Relaxed surfaces of LiMgBO3 (C2/c)

Miller indices refer to the conventional cell with roughly a = 5.2 Å, b = 8.9 Å, c = 9.9 Å, beta = 101.3°. A slab's termination, or an adsorbate's site, needn't be the most stable one. Unless it was free, the lattice is the bulk crystal's, which may come from another functional.

A (001) slab (8 B, 8 Li, 8 Mg and 24 O atoms), relaxed in r2SCAN:
48
Lattice="5.1291 0 0 -2.5645 4.4738 0 0 0 32.3616" pbc="T T F"
O 1.147 2.726 7.236
Li 4.373 0.021 7.348
O 1.102 0.332 7.355
B 1.776 1.525 7.442
Mg -0.717 3.052 7.677
O 3.146 1.516 7.811
O -0.515 2.991 9.677
Mg 3.357 1.476 9.945
B 0.824 2.957 10.052
O 1.516 4.134 10.154
Li -1.741 4.399 10.301
O 1.424 1.75 10.374
O 3.622 1.747 12.109
Li 1.638 4.4 12.232
O -1.609 4.13 12.316
B -0.912 2.956 12.439
Mg 1.673 1.481 12.506
O 0.412 2.985 12.863
O 1.95 1.484 14.555
Mg 0.692 2.986 14.919
B 3.272 1.51 14.983
O 3.967 0.338 15.112
Li 0.721 0.074 15.205
O -1.261 2.718 15.318
O 0.954 2.718 17.043
Li 4.102 0.074 17.157
O 0.856 0.338 17.249
B 1.551 1.51 17.379
Mg -0.998 2.986 17.442
O 2.873 1.484 17.807
O -0.718 2.985 19.498
Mg 3.149 1.481 19.856
B 0.606 2.956 19.923
O 1.303 4.13 20.046
Li -1.944 4.4 20.129
O 1.201 1.747 20.253
O 3.398 1.75 21.988
Li 1.435 4.399 22.06
O -1.822 4.134 22.207
B -1.13 2.957 22.309
Mg 1.466 1.476 22.417
O 0.209 2.991 22.684
O 1.677 1.516 24.551
Mg 0.41 3.052 24.685
B 3.047 1.525 24.92
Li 0.45 0.021 25.014
O 3.721 0.332 25.007
O -1.453 2.726 25.125

A (001) slab (8 B, 8 Li, 8 Mg and 24 O atoms), relaxed in r2SCAN:
48
Lattice="5.1291 0 0 -2.5645 4.4738 0 0 0 32.4036" pbc="T T F"
O -0.305 2.98 7.214
B 1.021 2.984 7.538
Mg 3.649 1.538 7.681
O 1.714 4.175 7.666
Li -1.496 4.412 7.704
O 1.694 1.784 7.844
O 3.839 1.75 9.712
Li 1.862 4.379 9.753
O -1.394 4.138 9.853
B -0.69 2.976 9.997
Mg 1.873 1.485 10.053
O 0.635 3 10.41
O 2.152 1.485 12.106
B 3.475 1.513 12.532
Mg 0.9 2.991 12.473
O 4.169 0.342 12.672
Li 0.923 0.08 12.76
O -1.056 2.723 12.863
O 1.158 2.72 14.594
Li 4.305 0.077 14.712
O 1.059 0.34 14.802
B 1.755 1.512 14.932
Mg -0.795 2.988 14.991
O 3.076 1.487 15.361
O -0.511 2.987 17.043
Mg 3.36 1.486 17.412
B 0.81 2.962 17.472
O 1.505 4.134 17.602
Li -1.74 4.397 17.692
O 1.406 1.754 17.809
O 3.621 1.751 19.541
Li 1.641 4.394 19.644
O -1.605 4.132 19.731
Mg 1.664 1.483 19.93
B -0.91 2.961 19.871
O 0.413 2.989 20.297
O 1.93 1.474 21.993
B 3.255 1.498 22.407
Mg 0.692 2.989 22.351
O 3.958 0.335 22.551
Li 0.702 0.095 22.65
O -1.274 2.724 22.691
O 0.871 2.69 24.56
Li 4.061 0.062 24.699
O 0.851 0.299 24.738
Mg -1.084 2.936 24.722
B 1.543 1.49 24.865
O 2.869 1.494 25.19
